Relaxed crystal structures

Tb6IrSe5 (C2/m), relaxed in r2SCAN:
{"group": "C2/m", "cell": {"a": 7.155, "b": 12.379, "c": 7.125, "beta": 109.75}, "sites": [["Tb", "4i", 0.2329, 0, 0.7617], ["Tb", "8j", 0.2323, 0.1558, 0.2339], ["Ir", "2a", 0, 0, 0], ["Se", "2d", 0, 0.5, 0.5], ["Se", "4g", 0, 0.3344, 0], ["Se", "4h", 0, 0.1757, 0.5]]}

TbScSe2 (R-3m), relaxed in r2SCAN:
{"group": "R-3m", "cell": {"a": 3.964, "c": 19.516}, "sites": [["Tb", "3a", 0, 0, 0], ["Sc", "3b", 0, 0, 0.5], ["Se", "6c", 0, 0, 0.2445]]}

TbYSe2 (R-3m), relaxed in r2SCAN:
{"group": "R-3m", "cell": {"a": 4.074, "c": 19.961}, "sites": [["Tb", "3a", 0, 0, 0], ["Y", "3b", 0, 0, 0.5], ["Se", "6c", 0, 0, 0.2497]]}

TbZrSe2 (R-3m), relaxed in r2SCAN:
{"group": "R-3m", "cell": {"a": 4.015, "c": 19.14}, "sites": [["Tb", "3a", 0, 0, 0], ["Zr", "3b", 0, 0, 0.5], ["Se", "6c", 0, 0, 0.2466]]}

TbScSe2 (Fd-3m), relaxed in r2SCAN:
{"group": "Fd-3m", "origin": 2, "cell": {"a": 11.23}, "sites": [["Tb", "16c", 0, 0, 0], ["Sc", "16d", 0.5, 0.5, 0.5], ["Se", "32e", 0.2556, 0.2556, 0.2556]]}

Tb2ScSe3 (P-3m1), relaxed in r2SCAN:
{"group": "P-3m1", "cell": {"a": 3.999, "c": 9.854}, "sites": [["Sc", "1a", 0, 0, 0], ["Tb", "2d", "1/3", "2/3", 0.6727], ["Se", "2d", "1/3", "2/3", 0.1526], ["Se", "1b", 0, 0, 0.5]]}

TbScSe2 (R-3m), relaxed in r2SCAN:
{"group": "R-3m", "cell": {"a": 3.958, "c": 39.214}, "sites": [["Tb", "6c", 0, 0, 0.3764], ["Sc", "6c", 0, 0, 0.1286], ["Se", "3a", 0, 0, 0], ["Se", "3b", 0, 0, 0.5], ["Se", "6c", 0, 0, 0.2448]]}

TbScSe2 (P-3m1), relaxed in r2SCAN:
{"group": "P-3m1", "cell": {"a": 3.878, "c": 6.917}, "sites": [["Tb", "1a", 0, 0, 0], ["Sc", "1b", 0, 0, 0.5], ["Se", "2d", "1/3", "2/3", 0.2668]]}

TbScSe2 (C2/m), relaxed in r2SCAN:
{"group": "C2/m", "cell": {"a": 13.182, "b": 3.961, "c": 6.904, "beta": 100.14}, "sites": [["Tb", "4i", 0.3712, 0, 0.1229], ["Sc", "4i", 0.1171, 0, 0.3673], ["Se", "2a", 0, 0, 0], ["Se", "2d", 0, 0.5, 0.5], ["Se", "4i", 0.7459, 0, 0.2719]]}

TbThSe2 (R-3m), relaxed in PBEsol:
{"group": "R-3m", "cell": {"a": 3.978, "c": 21.168}, "sites": [["Tb", "3a", 0, 0, 0], ["Th", "3b", 0, 0, 0.5], ["Se", "6c", 0, 0, 0.255]]}

Tb4Sc3Se7 (R-3m), relaxed in r2SCAN:
{"group": "R-3m", "cell": {"a": 3.984, "c": 68.416}, "sites": [["Sc", "3a", 0, 0, 0], ["Sc", "6c", 0, 0, 0.4278], ["Tb", "6c", 0, 0, 0.1416], ["Tb", "6c", 0, 0, 0.2862], ["Se", "6c", 0, 0, 0.0724], ["Se", "6c", 0, 0, 0.2169], ["Se", "6c", 0, 0, 0.3554], ["Se", "3b", 0, 0, 0.5]]}

TbScSe2 (C2/m), relaxed in r2SCAN:
{"group": "C2/m", "cell": {"a": 17.346, "b": 3.963, "c": 7.948, "beta": 103.25}, "sites": [["Tb", "2a", 0, 0, 0], ["Tb", "4i", 0.3361, 0, 0.1677], ["Sc", "2c", 0, 0, 0.5], ["Sc", "4i", 0.6683, 0, 0.3322], ["Se", "4i", 0.1681, 0, 0.0953], ["Se", "4i", 0.5057, 0, 0.2648], ["Se", "4i", 0.8338, 0, 0.4285]]}
